Relaxed structures from a DFT study of iPrOH adsorbed on bare AlN(10-10)

They can include metastable forms and reference structures, such as a clean host or a free molecule. Learned potentials proposed many of the starting structures, and made any amorphous part.

A slab (Al48C3H8N48O), relaxed in r2SCAN+rVV10 with the first 48 atoms held:
108
Lattice="10.556 0 0 -4.6852 8.7729 0 0 0 30" pbc="T T F"
N 8.3 0.931 5.001
N 0.482 2.393 5
N 3.22 3.856 5
N 5.958 5.318 5
N -1.861 6.78 5
N 0.877 8.242 5
Al 1.306 0.851 5.201
Al 4.044 2.313 5.201
Al 6.782 3.775 5.202
Al -1.037 5.237 5.201
Al 1.701 6.699 5.201
Al 4.439 8.161 5.201
Al 6.656 0.716 5.763
N 3.024 0.928 5.84
Al -1.162 2.178 5.763
N 5.762 2.39 5.841
Al 1.576 3.64 5.763
N -2.057 3.853 5.841
Al 4.313 5.102 5.763
N 0.681 5.315 5.84
Al -3.505 6.564 5.763
N 3.419 6.777 5.84
Al -0.767 8.026 5.763
N -4.399 8.239 5.84
N 6.92 0.221 7.64
N -0.898 1.683 7.64
N 1.84 3.146 7.64
N 4.577 4.608 7.64
N -3.241 6.07 7.64
N -0.503 7.532 7.64
Al -0.009 0.019 7.68
Al 2.728 1.482 7.68
Al 5.466 2.944 7.681
Al -2.352 4.406 7.681
Al 0.386 5.868 7.68
Al 3.123 7.33 7.68
Al 5.277 0.003 8.512
N 1.644 0.218 8.535
Al 8.015 1.465 8.512
N 4.381 1.681 8.535
Al 0.197 2.927 8.512
N 7.119 3.143 8.536
Al 2.934 4.389 8.512
N -0.699 4.605 8.535
Al 5.673 5.851 8.512
N 2.038 6.067 8.535
Al -2.146 7.314 8.512
N 4.777 7.529 8.535
Al 1.369 0.732 10.347
N 8.288 0.947 10.321
Al 4.107 2.194 10.347
N 0.473 2.411 10.321
Al 6.843 3.663 10.348
N 3.213 3.874 10.321
Al -0.977 5.123 10.344
N 5.952 5.341 10.325
Al 1.76 6.586 10.345
N -1.87 6.797 10.318
Al 4.503 8.043 10.346
N 0.861 8.26 10.325
Al 6.634 0.749 11.171
N 3.012 0.953 11.216
Al 9.373 2.211 11.169
N 5.75 2.416 11.224
Al 1.559 3.675 11.168
N -2.068 3.876 11.22
Al 4.299 5.139 11.172
N 0.668 5.337 11.217
Al -3.512 6.604 11.192
N 3.404 6.801 11.222
Al -0.797 8.054 11.192
N -4.413 8.263 11.217
N 6.928 0.2 13.015
N 9.664 1.66 13.005
N 1.855 3.128 13.004
N 4.591 4.589 13.015
N -3.22 6.058 13.015
N -0.504 7.508 13.016
Al 2.738 1.441 13.088
Al 5.481 2.913 13.101
Al -2.339 4.383 13.092
Al 0.397 5.842 13.084
Al 3.142 7.3 13.098
Al -4.666 8.761 13.09
Al 5.202 0.12 13.634
Al 7.948 1.588 13.642
Al 0.138 3.037 13.632
Al 2.87 4.513 13.638
Al 5.62 5.977 13.64
Al -2.196 7.405 13.802
N 1.645 0.218 13.863
N 4.384 1.666 13.868
N 7.128 3.131 13.872
N -0.685 4.581 13.87
N 2.042 6.053 13.871
N 4.787 7.516 13.866
O -2.07 7.121 15.666
H 0.669 6.97 15.923
H -2.358 7.973 16.036
H -1.136 5.38 16.051
C -1.271 6.311 16.606
C 0.064 6.982 16.835
H -0.065 8.008 17.194
H 7.501 5.659 17.622
H 0.628 6.43 17.59
C -2.093 6.114 17.858
H -2.266 7.065 18.371
H -1.561 5.456 18.547

A slab (Al48C3H8N48O), relaxed in r2SCAN+rVV10 with the first 48 atoms held:
108
Lattice="10.556 0 0 -4.6852 8.7729 0 0 0 30" pbc="T T F"
N 8.3 0.931 5.001
N 0.482 2.393 5
N 3.22 3.856 5
N 5.958 5.318 5
N -1.861 6.78 5
N 0.877 8.242 5
Al 1.306 0.851 5.201
Al 4.044 2.313 5.201
Al 6.782 3.775 5.202
Al -1.037 5.237 5.201
Al 1.701 6.699 5.201
Al 4.439 8.161 5.201
Al 6.656 0.716 5.763
N 3.024 0.928 5.84
Al -1.162 2.178 5.763
N 5.762 2.39 5.841
Al 1.576 3.64 5.763
N -2.057 3.853 5.841
Al 4.313 5.102 5.763
N 0.681 5.315 5.84
Al -3.505 6.564 5.763
N 3.419 6.777 5.84
Al -0.767 8.026 5.763
N -4.399 8.239 5.84
N 6.92 0.221 7.64
N -0.898 1.683 7.64
N 1.84 3.146 7.64
N 4.577 4.608 7.64
N -3.241 6.07 7.64
N -0.503 7.532 7.64
Al -0.009 0.019 7.68
Al 2.728 1.482 7.68
Al 5.466 2.944 7.681
Al -2.352 4.406 7.681
Al 0.386 5.868 7.68
Al 3.123 7.33 7.68
Al 5.277 0.003 8.512
N 1.644 0.218 8.535
Al 8.015 1.465 8.512
N 4.381 1.681 8.535
Al 0.197 2.927 8.512
N 7.119 3.143 8.536
Al 2.934 4.389 8.512
N -0.699 4.605 8.535
Al 5.673 5.851 8.512
N 2.038 6.067 8.535
Al -2.146 7.314 8.512
N 4.777 7.529 8.535
Al 1.369 0.731 10.347
N 8.288 0.946 10.321
Al 4.107 2.194 10.347
N 0.473 2.41 10.321
Al 6.843 3.662 10.347
N 3.213 3.874 10.321
Al -0.977 5.123 10.344
N 5.952 5.34 10.325
Al 1.76 6.586 10.346
N -1.87 6.796 10.318
Al 4.503 8.042 10.347
N 0.86 8.259 10.326
Al 6.634 0.748 11.172
N 3.012 0.953 11.217
Al 9.374 2.21 11.169
N 5.75 2.415 11.224
Al 1.559 3.674 11.168
N -2.068 3.875 11.219
Al 4.298 5.138 11.171
N 0.668 5.337 11.218
Al -3.512 6.604 11.192
N 3.404 6.8 11.223
Al -0.798 8.053 11.193
N -4.413 8.263 11.217
N 6.929 0.199 13.015
N 9.663 1.658 13.005
N 1.856 3.127 13.004
N 4.59 4.588 13.015
N -3.221 6.056 13.013
N -0.506 7.507 13.019
Al 2.738 1.44 13.089
Al 5.481 2.913 13.101
Al -2.339 4.381 13.088
Al 0.397 5.841 13.085
Al 3.141 7.3 13.099
Al -4.666 8.76 13.091
Al 5.203 0.118 13.636
Al 7.948 1.587 13.641
Al 0.139 3.034 13.63
Al 2.87 4.512 13.639
Al 5.62 5.975 13.638
Al -2.199 7.404 13.806
N 1.645 0.218 13.864
N 4.386 1.664 13.868
N 7.129 3.131 13.873
N -0.685 4.577 13.866
N 2.041 6.052 13.873
N 4.787 7.514 13.866
O -2.085 7.087 15.663
H -1.343 5.245 15.999
H 0.583 6.705 16.049
H -2.375 7.917 16.076
C -1.429 6.153 16.599
C -0.054 6.679 16.938
H -0.11 7.675 17.389
H 7.231 5.612 17.467
H 0.427 6.011 17.656
C -2.344 5.967 17.785
H -2.468 6.902 18.34
H -1.918 5.229 18.466

A slab (Al48C3H8N48O), relaxed in r2SCAN+rVV10 with the first 48 atoms held:
108
Lattice="10.556 0 0 -4.6852 8.7729 0 0 0 30" pbc="T T F"
N 8.3 0.931 5.001
N 0.482 2.393 5
N 3.22 3.856 5
N 5.958 5.318 5
N -1.861 6.78 5
N 0.877 8.242 5
Al 1.306 0.851 5.201
Al 4.044 2.313 5.201
Al 6.782 3.775 5.202
Al -1.037 5.237 5.201
Al 1.701 6.699 5.201
Al 4.439 8.161 5.201
Al 6.656 0.716 5.763
N 3.024 0.928 5.84
Al -1.162 2.178 5.763
N 5.762 2.39 5.841
Al 1.576 3.64 5.763
N -2.057 3.853 5.841
Al 4.313 5.102 5.763
N 0.681 5.315 5.84
Al -3.505 6.564 5.763
N 3.419 6.777 5.84
Al -0.767 8.026 5.763
N -4.399 8.239 5.84
N 6.92 0.221 7.64
N -0.898 1.683 7.64
N 1.84 3.146 7.64
N 4.577 4.608 7.64
N -3.241 6.07 7.64
N -0.503 7.532 7.64
Al -0.009 0.019 7.68
Al 2.728 1.482 7.68
Al 5.466 2.944 7.681
Al -2.352 4.406 7.681
Al 0.386 5.868 7.68
Al 3.123 7.33 7.68
Al 5.277 0.003 8.512
N 1.644 0.218 8.535
Al 8.015 1.465 8.512
N 4.381 1.681 8.535
Al 0.197 2.927 8.512
N 7.119 3.143 8.536
Al 2.934 4.389 8.512
N -0.699 4.605 8.535
Al 5.673 5.851 8.512
N 2.038 6.067 8.535
Al -2.146 7.314 8.512
N 4.777 7.529 8.535
Al 1.367 0.739 10.341
N 8.293 0.951 10.323
Al 4.104 2.195 10.349
N 0.472 2.412 10.32
Al 6.842 3.656 10.346
N 3.206 3.871 10.325
Al -0.973 5.119 10.345
N 5.945 5.334 10.321
Al 1.764 6.583 10.346
N -1.868 6.799 10.322
Al 4.5 8.047 10.344
N 0.871 8.264 10.325
Al 6.644 0.753 11.185
N 3.005 0.949 11.225
Al -1.178 2.216 11.184
N 5.747 2.412 11.219
Al 1.551 3.672 11.185
N -2.071 3.878 11.211
Al 4.291 5.135 11.176
N 0.67 5.34 11.215
Al -3.523 6.595 11.168
N 3.407 6.803 11.218
Al -0.782 8.062 11.173
N -4.406 8.262 11.213
N 6.942 0.204 13.03
N -0.88 1.666 13.008
N 1.842 3.119 13.022
N 4.586 4.581 13.015
N 7.324 6.046 13.004
N -0.487 7.514 13.012
Al 2.745 1.452 13.098
Al 5.486 2.909 13.096
Al -2.335 4.37 13.083
Al 0.403 5.833 13.09
Al 3.142 7.297 13.096
Al 5.874 8.76 13.07
Al 5.61 5.963 13.647
Al -2.199 7.411 13.642
Al 5.22 0.123 13.658
Al 7.97 1.586 13.687
Al 0.128 3.045 13.716
Al 2.868 4.502 13.655
N -0.701 4.604 13.849
N 1.65 0.185 13.884
N 4.388 1.662 13.86
N 7.129 3.129 13.856
N 2.048 6.048 13.857
N 4.794 7.509 13.852
H 0.416 2.482 15.529
H 1.339 0.508 15.594
H 9.297 0.485 15.603
H 8.633 2.103 16.136
C 9.344 1.293 16.346
O 1.178 0.854 16.52
C 0.211 1.838 16.457
H 9.057 0.846 17.3
H -0.35 3.62 17.539
C 0.369 2.804 17.613
H 1.378 3.214 17.628
H 0.202 2.265 18.547

A slab (Al48C3H8N48O), relaxed in r2SCAN+rVV10 with the first 48 atoms held:
108
Lattice="10.556 0 0 -4.6852 8.7729 0 0 0 30" pbc="T T F"
N 8.3 0.931 5.001
N 0.482 2.393 5
N 3.22 3.856 5
N 5.958 5.318 5
N -1.861 6.78 5
N 0.877 8.242 5
Al 1.306 0.851 5.201
Al 4.044 2.313 5.201
Al 6.782 3.775 5.202
Al -1.037 5.237 5.201
Al 1.701 6.699 5.201
Al 4.439 8.161 5.201
Al 6.656 0.716 5.763
N 3.024 0.928 5.84
Al -1.162 2.178 5.763
N 5.762 2.39 5.841
Al 1.576 3.64 5.763
N -2.057 3.853 5.841
Al 4.313 5.102 5.763
N 0.681 5.315 5.84
Al -3.505 6.564 5.763
N 3.419 6.777 5.84
Al -0.767 8.026 5.763
N -4.399 8.239 5.84
N 6.92 0.221 7.64
N -0.898 1.683 7.64
N 1.84 3.146 7.64
N 4.577 4.608 7.64
N -3.241 6.07 7.64
N -0.503 7.532 7.64
Al -0.009 0.019 7.68
Al 2.728 1.482 7.68
Al 5.466 2.944 7.681
Al -2.352 4.406 7.681
Al 0.386 5.868 7.68
Al 3.123 7.33 7.68
Al 5.277 0.003 8.512
N 1.644 0.218 8.535
Al 8.015 1.465 8.512
N 4.381 1.681 8.535
Al 0.197 2.927 8.512
N 7.119 3.143 8.536
Al 2.934 4.389 8.512
N -0.699 4.605 8.535
Al 5.673 5.851 8.512
N 2.038 6.067 8.535
Al -2.146 7.314 8.512
N 4.777 7.529 8.535
Al 1.369 0.729 10.343
N 8.279 0.944 10.325
Al 4.112 2.196 10.344
N 0.47 2.41 10.32
Al 6.845 3.665 10.345
N 3.218 3.88 10.321
Al -0.981 5.133 10.335
N 5.961 5.345 10.328
Al 1.757 6.588 10.345
N -1.87 6.799 10.316
Al 4.498 8.04 10.347
N 0.855 8.255 10.325
Al 6.622 0.739 11.187
N 3.01 0.959 11.2
Al 9.371 2.201 11.162
N 5.757 2.418 11.217
Al 1.566 3.671 11.159
N -2.053 3.879 11.229
Al 4.308 5.144 11.178
N 0.658 5.327 11.227
Al -3.503 6.614 11.211
N 3.397 6.799 11.223
Al -0.804 8.057 11.21
N 6.139 8.265 11.209
N 6.91 0.187 13.037
N 9.651 1.648 12.996
N 1.866 3.131 12.988
N 4.606 4.595 13.017
Al 0.421 5.891 13.05
N -3.207 6.072 13.026
N -0.517 7.516 13.012
Al 2.753 1.43 13.066
Al 5.483 2.91 13.091
Al 8.165 4.384 13.055
Al 3.14 7.295 13.105
Al -4.661 8.742 13.082
Al 7.939 1.568 13.647
Al 0.2 2.918 13.645
Al 2.89 4.502 13.639
Al 5.185 0.102 13.707
Al 5.637 5.978 13.667
N 1.634 0.249 13.849
N 4.385 1.678 13.838
N 7.138 3.123 13.863
N -0.657 4.524 13.878
N 2.042 6.032 13.869
N 4.785 7.511 13.857
Al -2.196 7.417 13.964
H -0.877 4.907 14.805
O -1.812 6.663 15.499
H 0.75 7.426 15.748
H 4.4 0.169 15.835
C 0.032 8.016 16.34
C -1.198 7.157 16.662
H -0.045 5.379 17.058
H -1.912 7.793 17.208
H 0.554 8.336 17.245
C -0.813 5.984 17.55
H -1.685 5.356 17.735
H -0.414 6.322 18.509

A slab (Al48C3H8N48O), relaxed in r2SCAN+rVV10 with the first 48 atoms held:
108
Lattice="10.556 0 0 -4.6852 8.7729 0 0 0 30" pbc="T T F"
N 8.3 0.931 5.001
N 0.482 2.393 5
N 3.22 3.856 5
N 5.958 5.318 5
N -1.861 6.78 5
N 0.877 8.242 5
Al 1.306 0.851 5.201
Al 4.044 2.313 5.201
Al 6.782 3.775 5.202
Al -1.037 5.237 5.201
Al 1.701 6.699 5.201
Al 4.439 8.161 5.201
Al 6.656 0.716 5.763
N 3.024 0.928 5.84
Al -1.162 2.178 5.763
N 5.762 2.39 5.841
Al 1.576 3.64 5.763
N -2.057 3.853 5.841
Al 4.313 5.102 5.763
N 0.681 5.315 5.84
Al -3.505 6.564 5.763
N 3.419 6.777 5.84
Al -0.767 8.026 5.763
N -4.399 8.239 5.84
N 6.92 0.221 7.64
N -0.898 1.683 7.64
N 1.84 3.146 7.64
N 4.577 4.608 7.64
N -3.241 6.07 7.64
N -0.503 7.532 7.64
Al -0.009 0.019 7.68
Al 2.728 1.482 7.68
Al 5.466 2.944 7.681
Al -2.352 4.406 7.681
Al 0.386 5.868 7.68
Al 3.123 7.33 7.68
Al 5.277 0.003 8.512
N 1.644 0.218 8.535
Al 8.015 1.465 8.512
N 4.381 1.681 8.535
Al 0.197 2.927 8.512
N 7.119 3.143 8.536
Al 2.934 4.389 8.512
N -0.699 4.605 8.535
Al 5.673 5.851 8.512
N 2.038 6.067 8.535
Al -2.146 7.314 8.512
N 4.777 7.529 8.535
Al 1.368 0.737 10.334
N 8.289 0.944 10.324
Al 4.107 2.195 10.344
N 0.475 2.414 10.322
Al 6.836 3.664 10.343
N 3.217 3.876 10.33
Al -0.977 5.128 10.342
N 5.948 5.341 10.321
Al 1.763 6.589 10.347
N -1.872 6.797 10.315
Al 4.503 8.039 10.343
N 0.856 8.261 10.328
Al 6.63 0.747 11.18
N 3.002 0.944 11.221
Al 9.37 2.216 11.162
N 5.745 2.415 11.222
Al 1.559 3.688 11.169
N 8.485 3.874 11.203
Al 4.309 5.142 11.197
N 0.668 5.345 11.216
Al -3.51 6.592 11.202
N 3.409 6.802 11.221
Al -0.798 8.038 11.207
N -4.4 8.268 11.213
N 6.926 0.196 13.02
Al 2.784 1.468 13.042
N -0.876 1.655 13.006
N 1.856 3.119 13.016
N 4.6 4.597 13.044
N -3.238 6.062 12.994
N -0.522 7.518 13.029
Al 5.845 8.734 13.033
Al 5.485 2.914 13.1
Al 8.204 4.39 13.063
Al 0.395 5.861 13.094
Al 3.148 7.297 13.099
Al 7.957 1.576 13.644
Al 0.12 3.073 13.604
Al 5.205 0.104 13.666
Al 2.875 4.515 13.655
N 1.658 0.199 13.839
N 7.14 3.119 13.846
N -0.703 4.599 13.826
Al 5.644 5.966 13.751
N 4.389 1.661 13.868
N 2.045 6.053 13.857
Al -2.155 7.268 13.943
N 4.79 7.523 13.865
H 1.536 0.397 14.835
H 6.484 4.849 15.339
O -2.177 6.991 15.643
H 5.913 6.427 16.143
H -1.926 5.047 16.248
C 6.534 5.526 16.22
C -2.555 5.922 16.467
H 6.124 4.908 17.022
C -2.358 6.331 17.918
H -1.324 6.64 18.072
H -3.007 7.176 18.164
H -2.582 5.507 18.598
